Relaxed structures: Fm-3m Ag(111) on Pnma Ca2SiO4(010)

8 cells of Ag(111) on 1 of Ca2SiO4(010), with [1-21] along [001]; the film is strained by +1.4% and −3.2% in the plane and +0.9% along its normal. The learned potential PET-MAD placed the film on the substrate, for up to three pairs of terminations. DFT then relaxed up to 6 Å on each side of the interface, with the rest of the substrate held and the rest of the film rigid, and the same atoms of each slab alone.

The interface (40 Ag, 24 Ca, 48 O and 12 Si atoms), relaxed in r2SCAN+rVV10:
124
Lattice="5.0723 0 0 0 11.1736 0 0 0 44.8" pbc="T T F"
O 3.615 1.5 6.813
Ca 4.864 10.66 6.792
O 4.601 8.242 7.285
O 4.279 5.368 7.938
O 1.182 0.945 8.058
Si 2.817 1.035 8.146
Ca 4.944 3.193 8.173
Si 4.879 6.88 8.232
O 1.393 6.76 8.435
O 3.411 10.685 8.391
Ca 2.585 8.597 8.565
O 3.419 1.922 9.401
O 4.052 7.295 9.641
Ca 2.632 5.454 9.684
Ca 5.036 0.123 9.953
O 0.966 3.671 10.215
O 1.412 9.444 10.291
Si 0.379 4.486 11.527
O 3.826 4.514 11.545
O 1.086 5.967 11.501
O 3.771 10.173 11.548
O 1.507 0.483 11.598
Ca 2.578 2.485 11.589
Ca 5.062 7.978 11.563
Si 2.149 10.131 11.581
O 1.028 3.767 12.868
O 1.508 9.353 12.868
Ca 0 0 13.24
Ca 2.536 5.587 13.24
O 3.564 1.82 13.612
O 4.044 7.407 13.612
O 1.276 1.039 14.926
Si 2.902 1.081 14.926
Ca 0.053 3.136 14.926
O 4.046 5.149 14.926
O 1.26 6.626 14.926
Si 4.707 6.668 14.926
Ca 2.483 8.723 14.926
O 3.563 10.736 14.926
O 3.564 1.82 16.241
O 4.044 7.407 16.241
Ca 0 0 16.613
Ca 2.536 5.587 16.613
O 1.028 3.767 16.985
O 1.508 9.353 16.985
O 1.51 0.437 18.299
Ca 2.59 2.45 18.299
Si 0.366 4.506 18.299
O 3.812 4.548 18.299
O 1.026 6.024 18.299
Ca 5.019 8.037 18.299
Si 2.17 10.092 18.299
O 3.796 10.135 18.299
O 1.028 3.767 19.613
O 1.508 9.353 19.613
Ca 0 0 19.985
Ca 2.536 5.587 19.985
O 3.564 1.82 20.357
O 4.044 7.407 20.357
Ca 0.048 3.091 21.609
O 4.061 5.105 21.608
Si 4.694 6.635 21.646
O 1.299 1.043 21.681
Si 2.925 1.082 21.696
O 1.246 6.611 21.671
Ca 2.522 8.777 21.661
O 3.64 10.774 21.726
O 3.525 1.883 23.01
O 3.966 7.315 22.952
Ca 2.507 5.419 23.22
Ca 0.103 0.165 23.556
O 1.536 9.502 23.617
O 0.953 3.66 23.709
Ca 0.067 8.158 24.706
O 0.902 6.028 24.815
O 3.947 10.024 24.834
Si 0.313 4.494 24.981
O 3.755 4.56 25.042
Si 2.355 9.933 25.011
Ca 2.494 2.406 25.064
O 1.736 0.242 25.374
O 2.038 8.599 25.978
O 1.087 3.878 26.273
Ca 2.505 6.161 26.285
Ag 1.712 0.447 28.308
Ag 1.744 8.806 28.352
Ag 4.225 1.828 28.523
Ag 1.712 3.253 28.481
Ag 4.263 10.218 28.463
Ag 4.258 4.637 28.613
Ag 4.312 7.414 28.624
Ag 1.703 6.037 28.918
Ag 0.826 1.803 30.849
Ag 0.828 10.221 30.797
Ag 3.342 0.42 30.87
Ag 3.337 3.21 30.891
Ag 3.332 8.833 30.875
Ag 0.819 4.561 31.008
Ag 3.426 6.018 31.018
Ag 0.825 7.488 31.012
Ag 5.01 0.431 33.291
Ag 2.473 1.828 33.291
Ag 5.01 3.224 33.291
Ag 2.473 4.621 33.291
Ag 5.01 6.018 33.291
Ag 2.473 7.414 33.291
Ag 5.01 8.811 33.291
Ag 2.473 10.208 33.291
Ag 1.581 0.429 35.652
Ag 4.117 1.826 35.652
Ag 1.581 3.222 35.652
Ag 4.117 4.619 35.652
Ag 1.581 6.016 35.652
Ag 4.117 7.412 35.652
Ag 1.581 8.809 35.652
Ag 4.117 10.206 35.652
Ag 3.226 0.429 38.038
Ag 0.69 1.826 38.038
Ag 3.226 3.223 38.038
Ag 0.69 4.619 38.038
Ag 3.226 6.016 38.038
Ag 0.69 7.413 38.038
Ag 3.226 8.809 38.038
Ag 0.69 10.206 38.038

The slab of Pnma Ca2SiO4(010) alone (24 Ca, 48 O and 12 Si atoms), relaxed in r2SCAN+rVV10:
84
Lattice="5.0723 0 0 0 11.1736 0 0 0 33.6" pbc="T T F"
O 3.615 1.5 7.002
Ca 4.864 10.66 6.982
O 4.601 8.242 7.475
O 4.279 5.368 8.128
O 1.182 0.945 8.248
Si 2.817 1.035 8.336
Ca 4.944 3.193 8.363
Si 4.879 6.88 8.422
O 1.393 6.76 8.625
O 3.411 10.685 8.581
Ca 2.585 8.597 8.755
O 3.419 1.922 9.591
O 4.052 7.295 9.831
Ca 2.632 5.454 9.874
Ca 5.036 0.123 10.143
O 0.966 3.671 10.405
O 1.412 9.444 10.481
Si 0.379 4.486 11.717
O 3.826 4.514 11.735
O 1.086 5.967 11.691
O 3.771 10.173 11.738
O 1.507 0.483 11.788
Ca 2.578 2.485 11.779
Ca 5.062 7.978 11.753
Si 2.149 10.131 11.771
O 1.028 3.767 13.058
O 1.508 9.353 13.058
Ca 0 0 13.43
Ca 2.536 5.587 13.43
O 3.564 1.82 13.802
O 4.044 7.407 13.802
O 1.276 1.039 15.116
Si 2.902 1.081 15.116
Ca 0.053 3.136 15.116
O 4.046 5.149 15.116
O 1.26 6.626 15.116
Si 4.707 6.668 15.116
Ca 2.483 8.723 15.116
O 3.563 10.736 15.116
O 3.564 1.82 16.43
O 4.044 7.407 16.43
Ca 0 0 16.802
Ca 2.536 5.587 16.802
O 1.028 3.767 17.175
O 1.508 9.353 17.175
O 1.51 0.437 18.489
Ca 2.59 2.45 18.489
Si 0.366 4.506 18.489
O 3.812 4.548 18.489
O 1.026 6.024 18.489
Ca 5.019 8.037 18.489
Si 2.17 10.092 18.489
O 3.796 10.135 18.489
O 1.028 3.767 19.803
O 1.508 9.353 19.803
Ca 0 0 20.175
Ca 2.536 5.587 20.175
O 3.564 1.82 20.547
O 4.044 7.407 20.547
Ca 0.041 3.1 21.82
O 4.038 5.101 21.817
Si 4.686 6.626 21.834
Ca 2.524 8.779 21.848
O 1.288 1.063 21.868
Si 2.915 1.095 21.887
O 1.237 6.585 21.868
O 3.627 10.787 21.913
O 3.955 7.314 23.128
O 3.498 1.911 23.201
Ca 2.506 5.469 23.466
Ca 0.097 0.142 23.736
O 1.515 9.471 23.771
O 0.885 3.665 24.01
Ca 0.048 8.171 24.855
O 0.882 6.075 25.026
O 3.929 10.007 24.98
Ca 2.413 2.394 25.243
Si 2.341 9.883 25.179
Si 0.286 4.552 25.266
O 3.723 4.645 25.36
O 1.736 0.221 25.48
O 2.062 8.519 26.123
O 1.089 4.084 26.597
Ca 2.328 6.105 26.624

The strained slab of Fm-3m Ag(111) alone (40 Ag atoms), relaxed in r2SCAN+rVV10:
40
Lattice="5.0723 0 0 0 11.1736 0 0 0 23.04" pbc="T T F"
Ag 1.756 0.427 6.777
Ag 4.293 1.823 6.773
Ag 1.756 3.219 6.772
Ag 4.295 4.616 6.774
Ag 1.762 6.013 6.777
Ag 4.295 7.409 6.775
Ag 1.757 8.806 6.774
Ag 4.292 10.203 6.773
Ag 3.4 0.423 9.158
Ag 0.863 1.821 9.157
Ag 3.401 3.217 9.155
Ag 0.868 4.614 9.156
Ag 3.406 6.009 9.157
Ag 0.868 7.405 9.157
Ag 3.401 8.803 9.156
Ag 0.863 10.199 9.158
Ag 5.038 0.425 11.521
Ag 2.502 1.822 11.521
Ag 5.038 3.218 11.521
Ag 2.502 4.615 11.521
Ag 5.038 6.012 11.521
Ag 2.502 7.408 11.521
Ag 5.038 8.805 11.521
Ag 2.502 10.202 11.521
Ag 1.609 0.423 13.882
Ag 4.145 1.82 13.882
Ag 1.609 3.216 13.882
Ag 4.145 4.613 13.882
Ag 1.609 6.01 13.882
Ag 4.145 7.406 13.882
Ag 1.609 8.803 13.882
Ag 4.145 10.2 13.882
Ag 3.255 0.423 16.268
Ag 0.719 1.82 16.268
Ag 3.255 3.217 16.268
Ag 0.719 4.613 16.268
Ag 3.255 6.01 16.268
Ag 0.719 7.407 16.268
Ag 3.255 8.803 16.268
Ag 0.719 10.2 16.268
